Relaxed structures from a DFT study of an adlayer of Cp on Rh(211)

They can include metastable forms and reference structures, such as a clean host or a free molecule. Learned potentials proposed many of the starting structures, and made any amorphous part.

A slab (C15H15Rh72), relaxed in rev-vdW-DF2 with the first 36 atoms held:
102
Lattice="10.4379 0 0 -2.0876 10.227 0 0 0 27.5" pbc="T T F"
Rh 9.394 0.852 6
Rh 7.307 2.557 6
Rh 5.219 4.261 6
Rh 3.131 5.966 6
Rh 1.044 7.67 6
Rh -1.044 9.375 6
Rh 3.479 0 6.778
Rh 1.392 1.704 6.778
Rh -0.696 3.409 6.778
Rh 7.654 5.114 6.778
Rh 5.567 6.818 6.778
Rh 3.479 8.523 6.778
Rh 5.915 0.852 7.556
Rh 3.827 2.557 7.556
Rh 1.74 4.261 7.556
Rh -0.348 5.966 7.556
Rh 8.002 7.67 7.556
Rh 5.915 9.375 7.556
Rh 0 0 8.334
Rh 8.35 1.704 8.334
Rh 6.263 3.409 8.334
Rh 4.175 5.114 8.334
Rh 2.088 6.818 8.334
Rh 0 8.523 8.334
Rh 2.436 0.852 9.112
Rh 0.348 2.557 9.112
Rh 8.698 4.261 9.112
Rh 6.611 5.966 9.112
Rh 4.523 7.67 9.112
Rh 2.436 9.375 9.112
Rh 6.959 0 9.89
Rh 4.871 1.704 9.89
Rh 2.783 3.409 9.89
Rh 0.696 5.114 9.89
Rh -1.392 6.818 9.89
Rh 6.959 8.523 9.89
Rh 9.379 0.843 10.661
Rh 7.3 2.546 10.662
Rh 5.207 4.244 10.667
Rh 3.122 5.954 10.659
Rh 1.041 7.657 10.652
Rh -1.052 9.363 10.66
Rh 1.374 1.697 11.424
Rh -0.694 3.395 11.42
Rh 7.65 5.099 11.398
Rh 5.557 6.812 11.391
Rh 3.469 8.521 11.419
Rh 1.391 10.214 11.417
Rh 5.916 0.86 12.192
Rh 3.818 2.568 12.223
Rh 1.74 4.262 12.19
Rh -0.352 5.973 12.212
Rh 7.998 7.678 12.199
Rh 5.918 9.383 12.233
Rh 10.431 0.014 13
Rh 8.351 1.718 13.035
Rh 6.253 3.395 13.047
Rh 4.173 5.114 13.033
Rh 2.097 6.81 13.02
Rh 0.019 8.515 12.993
Rh 2.412 0.836 13.661
Rh 8.657 4.268 13.679
Rh 6.58 5.929 13.678
Rh 4.559 7.635 13.678
Rh 0.32 2.516 13.849
Rh 2.438 9.303 13.795
Rh 0.637 5.088 14.44
Rh 4.805 1.626 14.468
Rh 2.744 3.385 14.486
Rh 9.017 6.828 14.466
Rh 6.952 8.499 14.536
Rh 4.849 10.194 14.473
C 2.627 9.207 15.943
C 0.419 2.701 16.014
H -1.212 10.127 15.993
C 4.097 0.284 16.173
C -0.07 4.075 16.23
H 2.105 8.276 16.183
C -1.71 9.178 16.179
H 3.029 0.364 16.347
H -0.198 1.855 16.339
C 1.867 2.755 16.331
C -1.038 7.897 16.283
C 4.056 9.376 16.282
H 9.32 4.275 16.447
C 1.037 4.939 16.547
C 8.381 6.907 16.543
H 0.028 7.807 16.487
C 6.376 0.533 16.587
C 5.099 1.241 16.558
C 2.241 4.118 16.571
C 7.1 7.616 16.614
H 4.664 8.546 16.631
C 7.357 9.03 16.551
H 2.396 1.919 16.775
H 6.709 9.835 16.885
H 3.178 4.444 17.023
H 0.97 5.912 17.035
H 8.535 5.947 17.03
H 6.188 7.15 16.985
H 7.255 0.946 17.082
H 4.917 2.174 17.095

A slab (C15H15Rh72), relaxed in rev-vdW-DF2 with the first 36 atoms held:
102
Lattice="10.4379 0 0 -2.0876 10.227 0 0 0 27.5" pbc="T T F"
Rh 9.394 0.852 6
Rh 7.307 2.557 6
Rh 5.219 4.261 6
Rh 3.131 5.966 6
Rh 1.044 7.67 6
Rh -1.044 9.375 6
Rh 3.479 0 6.778
Rh 1.392 1.704 6.778
Rh -0.696 3.409 6.778
Rh 7.654 5.114 6.778
Rh 5.567 6.818 6.778
Rh 3.479 8.523 6.778
Rh 5.915 0.852 7.556
Rh 3.827 2.557 7.556
Rh 1.74 4.261 7.556
Rh -0.348 5.966 7.556
Rh 8.002 7.67 7.556
Rh 5.915 9.375 7.556
Rh 0 0 8.334
Rh 8.35 1.704 8.334
Rh 6.263 3.409 8.334
Rh 4.175 5.114 8.334
Rh 2.088 6.818 8.334
Rh 0 8.523 8.334
Rh 2.436 0.852 9.112
Rh 0.348 2.557 9.112
Rh 8.698 4.261 9.112
Rh 6.611 5.966 9.112
Rh 4.523 7.67 9.112
Rh 2.436 9.375 9.112
Rh 6.959 0 9.89
Rh 4.871 1.704 9.89
Rh 2.783 3.409 9.89
Rh 0.696 5.114 9.89
Rh -1.392 6.818 9.89
Rh 6.959 8.523 9.89
Rh 9.382 0.845 10.661
Rh 7.305 2.556 10.667
Rh 5.211 4.252 10.664
Rh 3.129 5.96 10.667
Rh 1.038 7.657 10.658
Rh -1.051 9.368 10.652
Rh 1.382 1.693 11.417
Rh 9.736 3.397 11.418
Rh 7.63 5.108 11.44
Rh 5.571 6.798 11.433
Rh 3.461 8.523 11.43
Rh 1.384 10.213 11.408
Rh 5.919 0.852 12.187
Rh 3.821 2.564 12.207
Rh 1.742 4.264 12.193
Rh -0.355 5.967 12.215
Rh 8.001 7.666 12.18
Rh 5.905 9.376 12.216
Rh 8.336 1.685 13.047
Rh 6.255 3.408 13.035
Rh 4.181 5.11 13.037
Rh 2.08 6.799 13.021
Rh -0.011 8.514 13.002
Rh 8.347 10.223 13.013
Rh 2.415 0.828 13.66
Rh 8.676 4.234 13.664
Rh 4.508 7.637 13.662
Rh 0.33 2.489 13.796
Rh 2.381 9.335 13.814
Rh 6.6 5.944 13.951
Rh 4.891 1.711 14.43
Rh 6.969 8.562 14.428
Rh 2.753 3.364 14.48
Rh 0.644 5.036 14.466
Rh -1.363 6.811 14.457
Rh 4.801 10.135 14.522
C 0.459 2.473 15.947
C 2.465 8.797 15.895
H 2.032 7.799 15.99
H 0.631 10.04 16.046
C 1.72 10.016 15.97
C 7.152 5.545 16.087
C 6.113 6.527 16.092
H -0.144 1.595 16.204
C -0.052 3.825 16.192
H 5.058 6.296 16.248
C 1.897 2.534 16.273
H 6.988 4.479 16.256
C 3.853 9.113 16.256
C 4.707 0.886 16.358
H 9.332 3.979 16.403
C 8.431 6.235 16.374
C 6.724 7.849 16.366
C 6.035 0.289 16.538
C 8.151 7.639 16.484
H 2.433 1.666 16.639
C 2.252 3.887 16.587
C 1.034 4.697 16.562
H 4.492 8.347 16.674
H 9.236 5.777 16.94
H -1.611 8.367 16.931
H 4.382 1.719 16.987
H 6.242 8.63 16.953
H 6.816 0.76 17.137
H 3.166 4.199 17.094
H 0.945 5.646 17.093

A slab (C15H15Rh72), relaxed in rev-vdW-DF2 with the first 36 atoms held:
102
Lattice="10.4379 0 0 -2.0876 10.227 0 0 0 27.5" pbc="T T F"
Rh 9.394 0.852 6
Rh 7.307 2.557 6
Rh 5.219 4.261 6
Rh 3.131 5.966 6
Rh 1.044 7.67 6
Rh -1.044 9.375 6
Rh 3.479 0 6.778
Rh 1.392 1.704 6.778
Rh -0.696 3.409 6.778
Rh 7.654 5.114 6.778
Rh 5.567 6.818 6.778
Rh 3.479 8.523 6.778
Rh 5.915 0.852 7.556
Rh 3.827 2.557 7.556
Rh 1.74 4.261 7.556
Rh -0.348 5.966 7.556
Rh 8.002 7.67 7.556
Rh 5.915 9.375 7.556
Rh 0 0 8.334
Rh 8.35 1.704 8.334
Rh 6.263 3.409 8.334
Rh 4.175 5.114 8.334
Rh 2.088 6.818 8.334
Rh 0 8.523 8.334
Rh 2.436 0.852 9.112
Rh 0.348 2.557 9.112
Rh 8.698 4.261 9.112
Rh 6.611 5.966 9.112
Rh 4.523 7.67 9.112
Rh 2.436 9.375 9.112
Rh 6.959 0 9.89
Rh 4.871 1.704 9.89
Rh 2.783 3.409 9.89
Rh 0.696 5.114 9.89
Rh -1.392 6.818 9.89
Rh 6.959 8.523 9.89
Rh 9.38 0.835 10.645
Rh 7.303 2.547 10.644
Rh 5.204 4.243 10.648
Rh 3.111 5.956 10.667
Rh 1.034 7.659 10.681
Rh -1.048 9.355 10.665
Rh 1.383 1.685 11.389
Rh 9.736 3.393 11.399
Rh 7.639 5.101 11.394
Rh 5.549 6.811 11.395
Rh 3.458 8.502 11.415
Rh 1.377 10.2 11.408
Rh 5.912 0.852 12.227
Rh 3.825 2.551 12.195
Rh 1.76 4.26 12.205
Rh -0.339 5.977 12.17
Rh 7.999 7.688 12.193
Rh 5.908 9.382 12.187
Rh 10.434 0.004 13.001
Rh 8.352 1.706 13.009
Rh 6.264 3.407 12.997
Rh 4.178 5.119 12.993
Rh 2.095 6.802 13.231
Rh -0.02 8.534 13.232
Rh 2.394 0.872 13.673
Rh 0.341 2.533 13.693
Rh 8.651 4.211 13.688
Rh 6.585 5.939 13.694
Rh 4.549 7.632 13.693
Rh 2.444 9.379 13.726
Rh 0.571 5.022 14.42
Rh 8.97 6.689 14.409
Rh 7.004 0.006 14.478
Rh 4.847 1.724 14.484
Rh 2.751 3.407 14.515
Rh 6.958 8.516 14.468
C 2.041 7.061 15.448
C 0.28 8.634 15.434
C 1.765 8.525 15.47
H 3.02 6.705 15.785
H -0.182 9.57 15.774
C 0.832 6.377 15.973
C -0.276 7.361 15.958
H 5.296 4.848 16.199
H 2.299 9.105 16.241
C 8.187 0.414 16.273
H 8.33 1.493 16.345
C 4.681 3.956 16.323
C 7.217 9.691 16.271
C 5.194 2.615 16.411
H 8.256 10.006 16.356
C 4.056 1.728 16.524
C 3.27 3.944 16.53
C 2.848 2.565 16.558
H 6.229 2.395 16.669
C 6.688 8.399 16.65
C 4.913 9.911 16.656
H 2.686 4.804 16.843
H 0.907 5.697 16.836
H -0.971 7.393 16.811
C 5.279 8.539 16.813
H 4.067 0.722 16.942
H 1.882 2.215 16.919
H 6.082 0.115 17.045
H 7.257 7.535 16.99
H 4.598 7.736 17.093

A slab (C20H20Rh72), relaxed in rev-vdW-DF2 with the first 36 atoms held:
112
Lattice="10.4379 0 0 -2.0876 10.227 0 0 0 27.5" pbc="T T F"
Rh 9.394 0.852 6
Rh 7.307 2.557 6
Rh 5.219 4.261 6
Rh 3.131 5.966 6
Rh 1.044 7.67 6
Rh -1.044 9.375 6
Rh 3.479 0 6.778
Rh 1.392 1.704 6.778
Rh -0.696 3.409 6.778
Rh 7.654 5.114 6.778
Rh 5.567 6.818 6.778
Rh 3.479 8.523 6.778
Rh 5.915 0.852 7.556
Rh 3.827 2.557 7.556
Rh 1.74 4.261 7.556
Rh -0.348 5.966 7.556
Rh 8.002 7.67 7.556
Rh 5.915 9.375 7.556
Rh 0 0 8.334
Rh 8.35 1.704 8.334
Rh 6.263 3.409 8.334
Rh 4.175 5.114 8.334
Rh 2.088 6.818 8.334
Rh 0 8.523 8.334
Rh 2.436 0.852 9.112
Rh 0.348 2.557 9.112
Rh 8.698 4.261 9.112
Rh 6.611 5.966 9.112
Rh 4.523 7.67 9.112
Rh 2.436 9.375 9.112
Rh 6.959 0 9.89
Rh 4.871 1.704 9.89
Rh 2.783 3.409 9.89
Rh 0.696 5.114 9.89
Rh -1.392 6.818 9.89
Rh 6.959 8.523 9.89
Rh 9.392 0.842 10.643
Rh 7.301 2.551 10.636
Rh 5.222 4.25 10.637
Rh 3.111 5.952 10.642
Rh 1.024 7.668 10.667
Rh -1.042 9.363 10.688
Rh 1.379 1.682 11.394
Rh 9.732 3.422 11.407
Rh 7.658 5.1 11.416
Rh 5.554 6.793 11.4
Rh 3.446 8.504 11.411
Rh 1.383 10.183 11.446
Rh 5.906 0.839 12.184
Rh 3.841 2.531 12.218
Rh 1.746 4.27 12.207
Rh 8.023 7.654 12.191
Rh 5.921 9.387 12.156
Rh -0.368 5.992 12.261
Rh 8.354 1.712 12.957
Rh 6.242 3.373 12.97
Rh 4.17 5.102 12.962
Rh 2.067 6.838 13.001
Rh 10.392 0.029 13.151
Rh -0.013 8.517 13.339
Rh 2.406 0.891 13.69
Rh 0.35 2.599 13.679
Rh 6.549 5.893 13.733
Rh 4.515 7.613 13.652
Rh 8.69 4.19 13.824
Rh 2.492 9.294 13.877
Rh 6.883 8.423 14.369
Rh 4.924 10.203 14.401
Rh 4.846 1.611 14.514
Rh 2.848 3.449 14.486
Rh 0.747 5.111 14.495
Rh 8.92 6.749 14.68
C 0.055 0.312 15.331
C 1.535 0.264 15.427
H 6.905 2.873 15.461
C 7.357 3.857 15.544
C -0.219 9.036 15.497
H 9.974 1.244 15.603
C 6.562 5.087 15.693
H 3.546 5.909 15.677
H 0.724 8.74 15.938
C 7.883 9.288 15.923
C 8.69 4.095 15.999
H 5.509 5.045 15.973
C 2.929 9.317 16.049
C 2.876 5.138 16.062
C -1.4 8.358 16.054
H 1.956 0.943 16.183
C 4.548 0.464 16.348
H 9.38 3.322 16.333
C 7.458 6.06 16.307
C 4.389 9.347 16.267
H 2.39 8.438 16.416
C 6.885 0.474 16.515
C 1.518 5.418 16.504
C 8.756 5.485 16.469
H 4.951 8.454 16.545
C 5.682 1.298 16.583
C 3.272 3.866 16.598
H 4.304 3.56 16.744
H 1.17 6.444 16.666
H 3.566 0.669 16.761
H 7.163 9.357 16.75
H 7.844 0.792 16.927
H 7.089 6.921 16.861
H -1.271 7.877 17.033
H 5.66 2.245 17.122
H -0.959 5.831 17.204
C 2.176 3.394 17.419
C 1.155 4.315 17.386
H 0.22 4.223 17.933
H 2.17 2.457 17.976

A slab (C20H20Rh72), relaxed in rev-vdW-DF2 with the first 36 atoms held:
112
Lattice="10.4379 0 0 -2.0876 10.227 0 0 0 27.5" pbc="T T F"
Rh 9.394 0.852 6
Rh 7.307 2.557 6
Rh 5.219 4.261 6
Rh 3.131 5.966 6
Rh 1.044 7.67 6
Rh -1.044 9.375 6
Rh 3.479 0 6.778
Rh 1.392 1.704 6.778
Rh -0.696 3.409 6.778
Rh 7.654 5.114 6.778
Rh 5.567 6.818 6.778
Rh 3.479 8.523 6.778
Rh 5.915 0.852 7.556
Rh 3.827 2.557 7.556
Rh 1.74 4.261 7.556
Rh -0.348 5.966 7.556
Rh 8.002 7.67 7.556
Rh 5.915 9.375 7.556
Rh 0 0 8.334
Rh 8.35 1.704 8.334
Rh 6.263 3.409 8.334
Rh 4.175 5.114 8.334
Rh 2.088 6.818 8.334
Rh 0 8.523 8.334
Rh 2.436 0.852 9.112
Rh 0.348 2.557 9.112
Rh 8.698 4.261 9.112
Rh 6.611 5.966 9.112
Rh 4.523 7.67 9.112
Rh 2.436 9.375 9.112
Rh 6.959 0 9.89
Rh 4.871 1.704 9.89
Rh 2.783 3.409 9.89
Rh 0.696 5.114 9.89
Rh -1.392 6.818 9.89
Rh 6.959 8.523 9.89
Rh 9.385 0.836 10.645
Rh 7.303 2.553 10.637
Rh 5.216 4.247 10.637
Rh 3.115 5.955 10.64
Rh 1.033 7.675 10.665
Rh -1.048 9.357 10.674
Rh 1.374 1.683 11.385
Rh 9.731 3.422 11.404
Rh 7.653 5.109 11.424
Rh 5.567 6.789 11.424
Rh 3.465 8.51 11.412
Rh 1.39 10.196 11.424
Rh 5.926 0.842 12.187
Rh 3.838 2.551 12.21
Rh 1.739 4.276 12.196
Rh -0.359 5.985 12.245
Rh 7.991 7.649 12.217
Rh 5.919 9.375 12.196
Rh 6.25 3.371 12.949
Rh 8.368 1.686 12.957
Rh 4.159 5.118 12.954
Rh 2.079 6.841 12.991
Rh 0.005 0.013 13.128
Rh -0.029 8.515 13.253
Rh 2.453 0.922 13.634
Rh 0.331 2.576 13.665
Rh 4.53 7.628 13.668
Rh 8.71 4.168 13.814
Rh 2.459 9.306 13.845
Rh 6.525 5.87 13.866
Rh 4.826 1.624 14.475
Rh 2.804 3.478 14.491
Rh 0.759 5.136 14.494
Rh 6.911 8.502 14.481
Rh 4.864 10.179 14.46
Rh 8.947 6.703 14.579
C 0.638 0.06 15.172
C -0.473 9.16 15.299
H 1.006 1.073 15.463
H 7.423 2.422 15.485
C 7.5 3.504 15.489
H 5.326 3.97 15.513
C 6.33 4.386 15.493
H 0.52 9.415 15.639
C 7.767 9.874 15.889
C 8.605 4.225 16.004
H 4.171 5.373 15.97
C 6.736 5.656 16.015
H 2.069 6.884 16.032
C 2.629 9.402 16.013
C 3.181 4.943 16.072
C 2.001 5.804 16.116
C -1.12 8.102 16.094
H 9.149 0.39 16.248
C 4.296 0.574 16.283
C 8.184 5.6 16.302
C 4.081 9.365 16.289
H 9.474 3.744 16.437
H 2.014 8.589 16.412
C 7.97 8.576 16.438
H 6.068 6.36 16.515
C 6.613 0.465 16.588
H 3.284 0.835 16.598
C 5.456 1.352 16.584
H 4.593 8.45 16.592
C 2.837 3.703 16.726
C 0.971 5.076 16.801
H -0.509 7.59 16.847
H 7.533 0.721 17.115
H 5.466 2.32 17.087
H 3.534 2.968 17.115
C 1.473 3.79 17.126
H 0.062 5.507 17.204
H 8.555 6.084 17.209
H 7.369 8.145 17.242
H 0.92 2.996 17.629

A slab (C20H20Rh72), relaxed in rev-vdW-DF2 with the first 36 atoms held:
112
Lattice="10.4379 0 0 -2.0876 10.227 0 0 0 27.5" pbc="T T F"
Rh 9.394 0.852 6
Rh 7.307 2.557 6
Rh 5.219 4.261 6
Rh 3.131 5.966 6
Rh 1.044 7.67 6
Rh -1.044 9.375 6
Rh 3.479 0 6.778
Rh 1.392 1.704 6.778
Rh -0.696 3.409 6.778
Rh 7.654 5.114 6.778
Rh 5.567 6.818 6.778
Rh 3.479 8.523 6.778
Rh 5.915 0.852 7.556
Rh 3.827 2.557 7.556
Rh 1.74 4.261 7.556
Rh -0.348 5.966 7.556
Rh 8.002 7.67 7.556
Rh 5.915 9.375 7.556
Rh 0 0 8.334
Rh 8.35 1.704 8.334
Rh 6.263 3.409 8.334
Rh 4.175 5.114 8.334
Rh 2.088 6.818 8.334
Rh 0 8.523 8.334
Rh 2.436 0.852 9.112
Rh 0.348 2.557 9.112
Rh 8.698 4.261 9.112
Rh 6.611 5.966 9.112
Rh 4.523 7.67 9.112
Rh 2.436 9.375 9.112
Rh 6.959 0 9.89
Rh 4.871 1.704 9.89
Rh 2.783 3.409 9.89
Rh 0.696 5.114 9.89
Rh -1.392 6.818 9.89
Rh 6.959 8.523 9.89
Rh 5.213 4.243 10.64
Rh 3.118 5.961 10.637
Rh 1.04 7.666 10.637
Rh -1.058 9.363 10.645
Rh 9.378 0.845 10.674
Rh 7.313 2.548 10.665
Rh 1.374 1.684 11.384
Rh 9.712 3.402 11.425
Rh 7.645 5.098 11.412
Rh 5.539 6.813 11.425
Rh 3.475 8.52 11.424
Rh 1.407 10.219 11.404
Rh 5.936 0.846 12.245
Rh 3.842 2.56 12.196
Rh 1.733 4.272 12.211
Rh -0.36 5.975 12.187
Rh 8.001 7.675 12.196
Rh 5.897 9.361 12.217
Rh 2.053 6.8 12.95
Rh 6.288 3.406 12.991
Rh 4.183 5.101 12.952
Rh -0.022 8.537 12.958
Rh 0.011 0.006 13.128
Rh 8.351 1.676 13.252
Rh 0.414 2.59 13.634
Rh 2.456 0.842 13.663
Rh 6.569 5.966 13.668
Rh 8.627 4.271 13.846
Rh 2.341 9.369 13.814
Rh 4.445 7.569 13.868
Rh 4.88 1.772 14.493
Rh 2.848 3.447 14.492
Rh 0.628 5.055 14.475
Rh 9 6.801 14.461
Rh 6.949 8.472 14.483
Rh 4.78 10.11 14.576
C -0.063 0.63 15.173
C 9.081 1.372 15.294
H 0.861 1.186 15.462
H 2.831 6.018 15.525
C 3.034 7.087 15.501
H 0.889 7.759 15.485
C 1.933 8.053 15.491
H 9.143 2.396 15.634
H 4.47 5.172 15.937
C 8.115 9.581 15.893
H 6.347 3.385 16.032
C 8.693 4.454 16.014
C 4.194 7.744 16.02
C 2.414 9.284 16.003
C 8.163 0.536 16.088
C 5.298 3.12 16.111
C 4.234 4.12 16.058
C -0.289 4.329 16.286
C 8.359 5.868 16.288
H -1.46 9.036 16.26
C 3.845 9.152 16.301
H 8.024 3.685 16.412
C 6.8 9.534 16.439
H 1.767 10.039 16.434
H 5.02 7.236 16.52
H 0.174 3.394 16.602
C 0.234 5.625 16.584
H 7.358 6.183 16.59
C -0.871 6.576 16.588
C 3.077 3.56 16.714
H 7.539 1.039 16.836
C 4.768 1.977 16.799
C 3.411 2.236 17.121
H 2.229 4.115 17.104
H 1.18 5.836 17.084
H -0.808 7.527 17.115
H 5.356 1.165 17.21
H 6.49 8.863 17.242
H 4.246 9.618 17.204
H 2.732 1.547 17.623

A slab (C20H20Rh72), relaxed in rev-vdW-DF2 with the first 36 atoms held:
112
Lattice="10.4379 0 0 -2.0876 10.227 0 0 0 27.5" pbc="T T F"
Rh 9.394 0.852 6
Rh 7.307 2.557 6
Rh 5.219 4.261 6
Rh 3.131 5.966 6
Rh 1.044 7.67 6
Rh -1.044 9.375 6
Rh 3.479 0 6.778
Rh 1.392 1.704 6.778
Rh -0.696 3.409 6.778
Rh 7.654 5.114 6.778
Rh 5.567 6.818 6.778
Rh 3.479 8.523 6.778
Rh 5.915 0.852 7.556
Rh 3.827 2.557 7.556
Rh 1.74 4.261 7.556
Rh -0.348 5.966 7.556
Rh 8.002 7.67 7.556
Rh 5.915 9.375 7.556
Rh 0 0 8.334
Rh 8.35 1.704 8.334
Rh 6.263 3.409 8.334
Rh 4.175 5.114 8.334
Rh 2.088 6.818 8.334
Rh 0 8.523 8.334
Rh 2.436 0.852 9.112
Rh 0.348 2.557 9.112
Rh 8.698 4.261 9.112
Rh 6.611 5.966 9.112
Rh 4.523 7.67 9.112
Rh 2.436 9.375 9.112
Rh 6.959 0 9.89
Rh 4.871 1.704 9.89
Rh 2.783 3.409 9.89
Rh 0.696 5.114 9.89
Rh -1.392 6.818 9.89
Rh 6.959 8.523 9.89
Rh 9.381 0.847 10.641
Rh 1.041 7.655 10.641
Rh -1.046 9.371 10.636
Rh 7.299 2.55 10.662
Rh 5.206 4.244 10.686
Rh 3.127 5.956 10.662
Rh 1.364 1.702 11.431
Rh 9.741 3.392 11.421
Rh 7.638 5.092 11.412
Rh 5.55 6.797 11.412
Rh 3.464 8.517 11.421
Rh 1.396 10.199 11.431
Rh 5.912 0.86 12.199
Rh 3.822 2.549 12.199
Rh 1.748 4.259 12.198
Rh -0.338 5.957 12.203
Rh 8.001 7.668 12.212
Rh 5.905 9.383 12.202
Rh 10.428 0.008 12.968
Rh 8.331 1.689 13.001
Rh 2.078 6.794 13.001
Rh 0.011 8.514 12.968
Rh 6.281 3.403 13.161
Rh 4.168 5.127 13.162
Rh 2.41 0.818 13.652
Rh 8.71 4.271 13.661
Rh 4.531 7.681 13.661
Rh 6.635 5.995 13.796
Rh 0.286 2.484 13.889
Rh 2.378 9.296 13.888
Rh 4.797 1.633 14.496
Rh 2.728 3.322 14.496
Rh 0.647 5.071 14.495
Rh -1.333 6.881 14.473
Rh 7.008 8.591 14.472
Rh 4.841 10.17 14.494
C 6.182 3.544 15.343
C 4.333 5.035 15.344
H -0.938 9.493 15.485
C 6.68 4.912 15.62
C 5.565 5.811 15.62
C 4.693 3.587 15.65
H 6.775 2.748 15.803
H 3.434 5.446 15.812
C -0.522 2.799 15.921
C 2.855 8.563 15.918
C 0.709 2.072 16.012
H 8.926 2.345 15.999
H 2.612 7.501 15.994
C -1.552 8.743 15.981
C 1.893 9.62 16.009
H 0.773 1.006 16.207
H 7.573 5.085 16.219
H 5.544 6.721 16.218
H 0.836 9.466 16.206
C -0.241 4.203 16.274
C 4.172 9.123 16.272
C 4.669 0.641 16.374
C 1.791 3.001 16.376
C 6.09 0.295 16.536
C 1.163 4.321 16.538
C 7.58 9.009 16.548
C -1.038 7.518 16.554
H 4.471 3.314 16.697
H 9.442 4.866 16.685
H 0.03 7.309 16.661
H 4.975 8.519 16.682
H 7.167 10.015 16.654
H 6.782 0.899 17.126
H 4.19 1.335 17.071
H 2.57 2.674 17.07
H 1.614 5.123 17.126
C 8.409 7.081 17.52
C 7.343 7.954 17.516
H 8.504 6.208 18.167
H 6.467 7.877 18.161

A slab (C25H25Rh72), relaxed in rev-vdW-DF2 with the first 36 atoms held:
122
Lattice="10.4379 0 0 -2.0876 10.227 0 0 0 27.5" pbc="T T F"
Rh 9.394 0.852 6
Rh 7.307 2.557 6
Rh 5.219 4.261 6
Rh 3.131 5.966 6
Rh 1.044 7.67 6
Rh -1.044 9.375 6
Rh 3.479 0 6.778
Rh 1.392 1.704 6.778
Rh -0.696 3.409 6.778
Rh 7.654 5.114 6.778
Rh 5.567 6.818 6.778
Rh 3.479 8.523 6.778
Rh 5.915 0.852 7.556
Rh 3.827 2.557 7.556
Rh 1.74 4.261 7.556
Rh -0.348 5.966 7.556
Rh 8.002 7.67 7.556
Rh 5.915 9.375 7.556
Rh 0 0 8.334
Rh 8.35 1.704 8.334
Rh 6.263 3.409 8.334
Rh 4.175 5.114 8.334
Rh 2.088 6.818 8.334
Rh 0 8.523 8.334
Rh 2.436 0.852 9.112
Rh 0.348 2.557 9.112
Rh 8.698 4.261 9.112
Rh 6.611 5.966 9.112
Rh 4.523 7.67 9.112
Rh 2.436 9.375 9.112
Rh 6.959 0 9.89
Rh 4.871 1.704 9.89
Rh 2.783 3.409 9.89
Rh 0.696 5.114 9.89
Rh -1.392 6.818 9.89
Rh 6.959 8.523 9.89
Rh 9.382 0.849 10.638
Rh 3.138 5.961 10.625
Rh 1.035 7.667 10.623
Rh -1.05 9.375 10.629
Rh 7.292 2.553 10.653
Rh 5.221 4.255 10.653
Rh 1.374 1.691 11.428
Rh 7.636 5.1 11.43
Rh 5.581 6.796 11.419
Rh 3.461 8.505 11.395
Rh 1.367 10.224 11.413
Rh 9.724 3.401 11.451
Rh 5.914 0.849 12.193
Rh 3.833 2.538 12.213
Rh 1.747 4.253 12.169
Rh -0.366 5.965 12.218
Rh 8.005 7.665 12.236
Rh 5.912 9.374 12.217
Rh 8.355 1.7 12.951
Rh 4.146 5.123 12.987
Rh 2.095 6.804 12.964
Rh -0.003 8.519 12.954
Rh 8.326 10.203 12.956
Rh 6.223 3.409 13.082
Rh 4.488 7.649 13.67
Rh 2.404 9.348 13.667
Rh 2.384 0.792 13.808
Rh 0.314 2.566 13.802
Rh 8.668 4.238 13.86
Rh 6.597 5.987 13.855
Rh 2.761 3.397 14.42
Rh 4.855 10.175 14.422
Rh 0.732 5.166 14.45
Rh -1.254 6.923 14.546
Rh 6.871 8.553 14.493
Rh 4.851 1.523 14.578
C 6.146 3.47 15.181
C 7.579 3.268 15.506
C 5.844 4.882 15.521
H 0.707 8.424 15.512
C 1.189 0.436 15.584
C 0.077 1.396 15.58
H 9.483 1.067 15.666
H -1.069 9.594 15.697
H 7.973 2.284 15.751
H 5.407 2.823 15.762
H 4.836 5.183 15.816
H 2.404 6.487 15.875
C 0.382 7.47 15.936
C 2.367 1.131 16.003
C 0.59 2.658 16.017
C 8.123 4.505 15.957
C 7.051 5.499 15.974
C 1.341 6.364 16.115
C 2.038 2.543 16.225
H 2.906 8.513 16.197
H 6.854 0.236 16.308
C 5.719 0.414 16.395
H 7.531 8.085 16.374
H 3.2 0.633 16.481
H -0.01 3.437 16.473
H 9.001 4.626 16.587
H 7.077 6.342 16.655
C 6.625 8.674 16.664
H 5.024 7.067 16.83
C 2.852 9.445 16.752
C -0.616 7.332 16.944
H 2.563 3.112 17
C 0.898 5.642 17.285
C 5.52 7.926 17.274
H -1.314 8.105 17.258
C 5.48 1.348 17.519
H 9.838 0.219 17.553
C 6.914 9.758 17.61
H 5.991 2.299 17.662
H 1.426 4.807 17.741
C -0.281 6.205 17.757
C 2.155 9.681 17.91
C 4.592 0.77 18.392
H 1.468 8.988 18.397
C 5.177 8.526 18.459
H -0.854 5.864 18.62
C 6.046 9.656 18.671
H 4.368 8.222 19.118
H 4.219 1.223 19.31
H 8.12 0.077 19.547
